Relaxed structures from a DFT study of SiHCl2 adsorbed on Mo(111)

They can include metastable forms and reference structures, such as a clean host or a free molecule. Learned potentials proposed many of the starting structures, and made any amorphous part.

A slab (Cl2HMo84Si), relaxed in rev-vdW-DF2 with the first 42 atoms held:
88
Lattice="11.7814 0 0 -5.8907 10.203 0 0 0 25" pbc="T T F"
Mo 9.257 0.486 6
Mo 1.683 1.943 6
Mo 5.891 3.401 6
Mo -1.683 4.859 6
Mo 2.525 6.316 6
Mo 6.732 7.774 6
Mo -0.841 9.231 6
Mo 6.732 0.972 6.909
Mo -0.841 2.429 6.909
Mo 3.366 3.887 6.909
Mo 7.574 5.344 6.909
Mo 0 6.802 6.909
Mo 4.208 8.26 6.909
Mo -3.366 9.717 6.909
Mo 0 0 7.818
Mo 4.208 1.458 7.818
Mo 8.415 2.915 7.818
Mo 0.842 4.373 7.818
Mo 5.049 5.83 7.818
Mo -2.525 7.288 7.818
Mo 1.683 8.745 7.818
Mo 9.257 0.486 8.727
Mo 1.683 1.943 8.727
Mo 5.891 3.401 8.727
Mo -1.683 4.859 8.727
Mo 2.525 6.316 8.727
Mo 6.732 7.774 8.727
Mo -0.841 9.231 8.727
Mo 6.732 0.972 9.636
Mo -0.841 2.429 9.636
Mo 3.366 3.887 9.636
Mo 7.574 5.344 9.636
Mo 0 6.802 9.636
Mo 4.208 8.26 9.636
Mo -3.366 9.717 9.636
Mo 0 0 10.545
Mo 4.208 1.458 10.545
Mo 8.415 2.915 10.545
Mo 0.842 4.373 10.545
Mo 5.049 5.83 10.545
Mo -2.525 7.288 10.545
Mo 1.683 8.745 10.545
Mo -1.686 4.857 11.438
Mo 9.256 0.483 11.474
Mo 1.685 1.937 11.472
Mo 5.889 3.401 11.469
Mo 2.526 6.317 11.468
Mo 6.732 7.782 11.472
Mo -0.843 9.235 11.473
Mo 6.731 0.955 12.357
Mo -0.841 2.417 12.396
Mo 3.363 3.878 12.387
Mo 7.583 5.345 12.386
Mo -0.003 6.799 12.388
Mo 4.207 8.257 12.39
Mo -3.37 9.731 12.375
Mo 0.008 0.018 13.333
Mo 4.207 1.446 13.326
Mo 8.4 2.895 13.303
Mo 0.848 4.365 13.273
Mo 5.052 5.832 13.312
Mo -2.537 7.309 13.304
Mo 1.67 8.727 13.319
Mo -1.675 4.846 14.085
Mo 9.248 0.486 14.248
Mo 5.883 3.395 14.177
Mo 6.741 7.786 14.219
Mo -0.864 9.228 14.228
Mo 1.69 1.948 14.273
Mo 2.506 6.294 14.254
Mo 6.724 0.916 15.031
Mo 3.381 3.874 15.026
Mo 4.209 8.261 15.019
Mo -0.882 2.437 15.085
Mo 7.568 5.34 15.05
Mo -0.037 6.787 15.071
Mo -3.371 9.753 15.086
Mo 4.263 1.545 15.822
Mo 8.375 2.948 15.836
Mo 0.821 4.364 15.82
Mo 5.024 5.834 15.757
Mo -2.512 7.235 15.845
Mo 1.704 8.676 15.773
Mo 5.829 10.201 15.793
Si -1.713 4.83 16.598
Cl 6.553 1.746 17.369
H -0.252 4.532 17.382
Cl -3.176 9.043 17.459

A slab (Cl2HMo84Si), relaxed in rev-vdW-DF2 with the first 42 atoms held:
88
Lattice="11.7814 0 0 -5.8907 10.203 0 0 0 25" pbc="T T F"
Mo 9.257 0.486 6
Mo 1.683 1.943 6
Mo 5.891 3.401 6
Mo -1.683 4.859 6
Mo 2.525 6.316 6
Mo 6.732 7.774 6
Mo -0.841 9.231 6
Mo 6.732 0.972 6.909
Mo -0.841 2.429 6.909
Mo 3.366 3.887 6.909
Mo 7.574 5.344 6.909
Mo 0 6.802 6.909
Mo 4.208 8.26 6.909
Mo -3.366 9.717 6.909
Mo 0 0 7.818
Mo 4.208 1.458 7.818
Mo 8.415 2.915 7.818
Mo 0.842 4.373 7.818
Mo 5.049 5.83 7.818
Mo -2.525 7.288 7.818
Mo 1.683 8.745 7.818
Mo 9.257 0.486 8.727
Mo 1.683 1.943 8.727
Mo 5.891 3.401 8.727
Mo -1.683 4.859 8.727
Mo 2.525 6.316 8.727
Mo 6.732 7.774 8.727
Mo -0.841 9.231 8.727
Mo 6.732 0.972 9.636
Mo -0.841 2.429 9.636
Mo 3.366 3.887 9.636
Mo 7.574 5.344 9.636
Mo 0 6.802 9.636
Mo 4.208 8.26 9.636
Mo -3.366 9.717 9.636
Mo 0 0 10.545
Mo 4.208 1.458 10.545
Mo 8.415 2.915 10.545
Mo 0.842 4.373 10.545
Mo 5.049 5.83 10.545
Mo -2.525 7.288 10.545
Mo 1.683 8.745 10.545
Mo 9.258 0.481 11.468
Mo 1.684 1.945 11.471
Mo 5.886 3.398 11.469
Mo -1.676 4.857 11.461
Mo 2.524 6.316 11.469
Mo 6.729 7.778 11.469
Mo -0.838 9.233 11.468
Mo 7.577 5.339 12.299
Mo 6.736 0.972 12.404
Mo -0.847 2.42 12.403
Mo 3.364 3.891 12.402
Mo -0.006 6.802 12.399
Mo 4.204 8.247 12.4
Mo -3.366 9.708 12.402
Mo 11.775 0.002 13.302
Mo 4.199 1.455 13.3
Mo 8.41 2.919 13.27
Mo 0.841 4.369 13.3
Mo 5.067 5.824 13.303
Mo -2.535 7.278 13.269
Mo 1.678 8.745 13.298
Mo 5.879 3.396 14.241
Mo -1.67 4.851 14.228
Mo 6.721 7.773 14.241
Mo 9.244 0.499 14.29
Mo 1.679 1.944 14.293
Mo 2.53 6.31 14.289
Mo -0.863 9.211 14.282
Mo 7.602 5.329 14.928
Mo 6.736 0.989 15.028
Mo -0.88 2.436 15.04
Mo 3.375 3.896 15.045
Mo -0.041 6.802 15.031
Mo 4.206 8.246 15.037
Mo -3.367 9.682 15.032
Mo 11.772 0.002 15.745
Mo 4.2 1.441 15.744
Mo 0.84 4.378 15.748
Mo 1.669 8.734 15.742
Mo 8.402 2.893 15.84
Mo -2.531 7.307 15.838
Mo 4.913 5.853 15.863
Si 7.204 5.422 17.241
H 5.722 5.698 17.765
Cl 7.71 3.601 18.348
Cl -3.434 6.924 18.353
